Relaxed structures from a DFT study of these cases:
- (cyclopentadienyl)tris(dimethylamido)hafnium adsorbed on a full inhibitor layer of 1-hexyne (bound by BuCCH → C6H9* + ½ H2; 6.1 per nm²) on bare Cu(111)
- the reaction HfCp(NMe2)3 → Hf(C5H5)(NMe2)2* + NMe2* (HfCp(NMe2)3 = (cyclopentadienyl)tris(dimethylamido)hafnium) at a full inhibitor layer of 1-hexyne (bound by BuCCH → C6H9* + ½ H2; 6.1 per nm²) on bare Cu(111)
- the reaction HfCp(NMe2)3 → C11H22HfN3* + H* (by C-H scission; HfCp(NMe2)3 = (cyclopentadienyl)tris(dimethylamido)hafnium) at a full inhibitor layer of 1-hexyne (bound by BuCCH → C6H9* + ½ H2; 6.1 per nm²) on bare Cu(111)
- (cyclopentadienyl)tris(dimethylamido)hafnium adsorbed on a full inhibitor layer of 1-hexyne (bound by BuCCH → C6H9* + ½ H2; 6.1 per nm²), less one molecule per cell, on bare Cu(111)
- the reaction HfCp(NMe2)3 → C11H22HfN3* + H* (by C-H scission; HfCp(NMe2)3 = (cyclopentadienyl)tris(dimethylamido)hafnium) at a full inhibitor layer of 1-hexyne (bound by BuCCH → C6H9* + ½ H2; 6.1 per nm²), less one molecule per cell, on bare Cu(111)
- the reaction HfCp(NMe2)3 → Hf(C5H5)(NMe2)2* + NMe2* (HfCp(NMe2)3 = (cyclopentadienyl)tris(dimethylamido)hafnium) at a full inhibitor layer of 1-hexyne (bound by BuCCH → C6H9* + ½ H2; 6.1 per nm²), less one molecule per cell, on bare Cu(111)

They can include metastable forms and reference structures, such as a clean host or a free molecule. Learned potentials proposed many of the starting structures, and made any amorphous part.

A slab (C59Cu108H95HfN3), relaxed in r2SCAN+rVV10 with the first 54 atoms held:
266
Lattice="13.0813 0 0 -6.5407 11.3288 0 0 0 32.5" pbc="T T F"
Cu 2.907 0 6
Cu 7.267 0 6
Cu 11.628 0 6
Cu 0.727 1.259 6
Cu 5.087 1.259 6
Cu 9.448 1.259 6
Cu -1.454 2.518 6
Cu 2.907 2.518 6
Cu 7.267 2.518 6
Cu 0.727 3.776 6
Cu 5.087 3.776 6
Cu 9.448 3.776 6
Cu -1.454 5.035 6
Cu 2.907 5.035 6
Cu 7.267 5.035 6
Cu -3.634 6.294 6
Cu 0.727 6.294 6
Cu 5.087 6.294 6
Cu -1.454 7.553 6
Cu 2.907 7.553 6
Cu 7.267 7.553 6
Cu -3.634 8.811 6
Cu 0.727 8.811 6
Cu 5.087 8.811 6
Cu -5.814 10.07 6
Cu -1.453 10.07 6
Cu 2.907 10.07 6
Cu 1.454 0 8.056
Cu 5.814 0 8.056
Cu 10.174 0 8.056
Cu -0.727 1.259 8.056
Cu 3.634 1.259 8.056
Cu 7.994 1.259 8.056
Cu 1.454 2.518 8.056
Cu 5.814 2.518 8.056
Cu 10.174 2.518 8.056
Cu -0.727 3.776 8.056
Cu 3.634 3.776 8.056
Cu 7.994 3.776 8.056
Cu -2.907 5.035 8.056
Cu 1.454 5.035 8.056
Cu 5.814 5.035 8.056
Cu -0.727 6.294 8.056
Cu 3.634 6.294 8.056
Cu 7.994 6.294 8.056
Cu -2.907 7.553 8.056
Cu 1.454 7.553 8.056
Cu 5.814 7.553 8.056
Cu -5.087 8.811 8.056
Cu -0.727 8.811 8.056
Cu 3.634 8.811 8.056
Cu -2.907 10.07 8.056
Cu 1.454 10.07 8.056
Cu 5.814 10.07 8.056
Cu 2.179 1.248 10.072
Cu 6.538 1.251 10.073
Cu 10.895 1.251 10.054
Cu 0.004 2.505 10.113
Cu 4.35 2.496 10.123
Cu 8.698 2.523 10.101
Cu 2.169 3.768 10.13
Cu 6.526 3.765 10.129
Cu 10.879 3.78 10.11
Cu -0.005 5.024 10.077
Cu 4.355 5.026 10.071
Cu 8.716 5.034 10.078
Cu -2.187 6.284 10.128
Cu 2.175 6.278 10.139
Cu 6.533 6.278 10.126
Cu -0.002 7.541 10.141
Cu 4.349 7.54 10.135
Cu 8.71 7.545 10.129
Cu -2.179 8.8 10.075
Cu 2.176 8.799 10.072
Cu 6.537 8.806 10.073
Cu -0.002 10.05 10.141
Cu 4.353 10.041 10.11
Cu -4.367 10.051 10.133
Cu -6.528 11.319 10.105
Cu -2.188 11.312 10.127
Cu 2.16 11.309 10.11
Cu 11.618 0.034 12.073
Cu 9.473 1.272 12.074
Cu 11.6 2.487 12.099
Cu 2.89 0.012 12.16
Cu 7.269 0.013 12.176
Cu 5.097 1.241 12.164
Cu 0.697 1.258 12.2
Cu 2.896 2.511 12.151
Cu 7.287 2.53 12.161
Cu 0.696 3.756 12.166
Cu 5.066 3.764 12.154
Cu 9.439 3.753 12.19
Cu -1.48 5.001 12.156
Cu 2.92 5.018 12.182
Cu 7.272 5.025 12.165
Cu -3.633 6.313 12.158
Cu 0.735 6.291 12.173
Cu 5.086 6.3 12.158
Cu -1.459 7.557 12.17
Cu 2.89 7.568 12.179
Cu 7.242 7.562 12.162
Cu -3.626 8.809 12.171
Cu 0.767 8.806 12.198
Cu 5.092 8.814 12.175
Cu -5.818 10.093 12.164
Cu -1.431 10.078 12.164
Cu 2.936 10.123 12.152
C 2.067 1.278 13.596
C 6.461 1.255 13.589
C -0.207 5.042 13.577
C 4.318 4.982 13.588
C 8.619 5.048 13.582
C -2.303 8.838 13.594
C 2.176 8.835 13.617
C 6.476 8.785 13.593
C 0.66 5.363 14.414
C 6.983 1.883 14.528
C 9.232 5.604 14.513
C -1.613 9.3 14.522
C 4.859 5.501 14.581
C 6.973 9.335 14.59
C 2.693 9.401 14.599
H 4.767 11.194 14.567
H 9.771 0.691 14.686
C 2.637 1.508 14.673
C 10.496 0.107 15.267
H -0.464 1.936 15.283
H 11.1 2.814 15.292
H 2.097 6.559 15.328
H -2.098 6.147 15.489
H 8.631 2.597 15.591
C 1.498 5.67 15.555
H 6.531 6.176 15.619
H 0.162 9.455 15.602
H -4.48 10.107 15.623
H -0.833 10.892 15.605
C 7.538 2.548 15.688
H 7.208 3.595 15.682
H 2.213 4.852 15.71
C -3.182 6.168 15.667
H -3.448 7.232 15.742
C -0.881 9.797 15.669
C 3.291 10.122 15.708
H 4.025 2.551 15.821
C 5.442 6.103 15.76
H 5.092 7.144 15.828
C -5.561 9.966 15.771
H -5.978 10.979 15.849
C 3.296 1.737 15.94
C 11.758 2.194 15.91
H 3.882 0.843 16.206
H 4.039 9.488 16.207
C 11.038 0.947 16.412
H 2.521 10.333 16.466
H -0.02 6.739 16.627
H -0.962 2.807 16.742
C 0.646 5.889 16.813
H 1.808 2.997 16.875
H 9.917 4.408 16.914
H 11.719 0.341 17.025
H 7.513 0.837 17.001
C 7.148 1.87 17.005
H 5.536 4.345 17.012
H 0.003 5.015 16.957
C 9.553 5.439 16.971
H 7.768 8.216 17.007
C -1.498 9.364 17.005
H -2.575 9.57 16.988
H 10.214 1.232 17.078
H 1.557 1.287 17.139
H 6.055 1.808 17.061
C 2.331 2.059 17.091
H 4.034 5.232 17.142
C 5.118 5.357 17.061
H 8.463 5.376 17.062
H -1.401 8.281 17.113
H 6.192 8.967 17.149
C 7.262 9.187 17.065
H 3.013 7.388 17.159
H 1.665 8.291 17.839
C 2.305 7.417 17.99
C 1.471 6.146 18.067
H -1.865 6.167 18.125
H -1.059 11.14 18.126
C 7.677 2.604 18.227
H 8.771 2.632 18.19
H 7.353 3.649 18.187
C -2.957 6.126 18.204
H 6.73 6.187 18.224
H -3.296 7.168 18.223
H 0.221 9.952 18.166
C -0.87 10.065 18.201
H -4.326 10.278 18.167
H 2.123 5.284 18.252
C 5.641 6.08 18.295
H 5.243 7.101 18.304
C -5.361 9.941 18.306
C 3.045 2.152 18.433
H 3.801 2.945 18.389
H -5.961 10.853 18.414
H 3.594 1.218 18.611
H 2.808 11.165 18.773
H 0.798 6.206 18.93
H 2.878 7.573 18.906
H 4.321 10.277 18.968
H 1.511 3.321 19.428
C 7.219 1.976 19.535
H 10.099 4.403 19.523
C 9.732 5.433 19.503
H 8.209 8.189 19.49
C -1.397 9.541 19.529
C 3.402 10.584 19.498
H 7.607 0.96 19.647
H 6.127 1.923 19.582
C 2.087 2.406 19.589
H 5.67 4.362 19.624
C 5.272 5.379 19.595
H 8.645 5.396 19.618
C 7.616 9.104 19.573
H -2.486 9.627 19.582
H 1.374 1.584 19.691
H 10.346 1.91 19.731
H 4.186 5.309 19.708
H -1.144 8.486 19.665
H 11.879 1.029 19.81
H 6.58 8.806 19.762
H 2.841 9.686 19.755
C 10.948 1.239 20.363
H 7.561 2.557 20.394
H -2.94 5.951 20.373
H -5.113 9.653 20.448
H -0.978 10.096 20.372
H 2.617 2.508 20.538
H 5.662 5.915 20.464
N 10.243 0.018 20.688
H 1.276 7.972 21.013
H 3.622 7.385 21.238
H 11.226 1.788 21.269
H 5.913 10.345 21.556
C 1.319 8.442 22.009
H 0.587 9.251 22.014
H 6.885 0.64 22.069
C 3.608 7.848 22.237
H 8.798 2.503 22.344
N 2.647 8.932 22.3
H 4.617 8.203 22.457
C 6.238 10.459 22.59
Hf 3.243 10.858 22.62
H -6.079 11.252 22.621
H 0.993 7.681 22.735
C 7.583 0.713 22.891
H 6.734 9.524 22.895
C 8.593 1.699 23.034
H 3.369 7.051 22.957
N 5.113 10.775 23.455
C 1.12 11.174 24.004
C 9.291 1.436 24.234
H 0.496 10.313 24.185
H 10.13 1.998 24.614
C 8.718 0.287 24.83
C 5.586 10.983 24.807
H -0.218 0.471 24.853
H 6.084 10.084 25.197
H 4.768 11.227 25.483
H 2.49 11.15 25.753
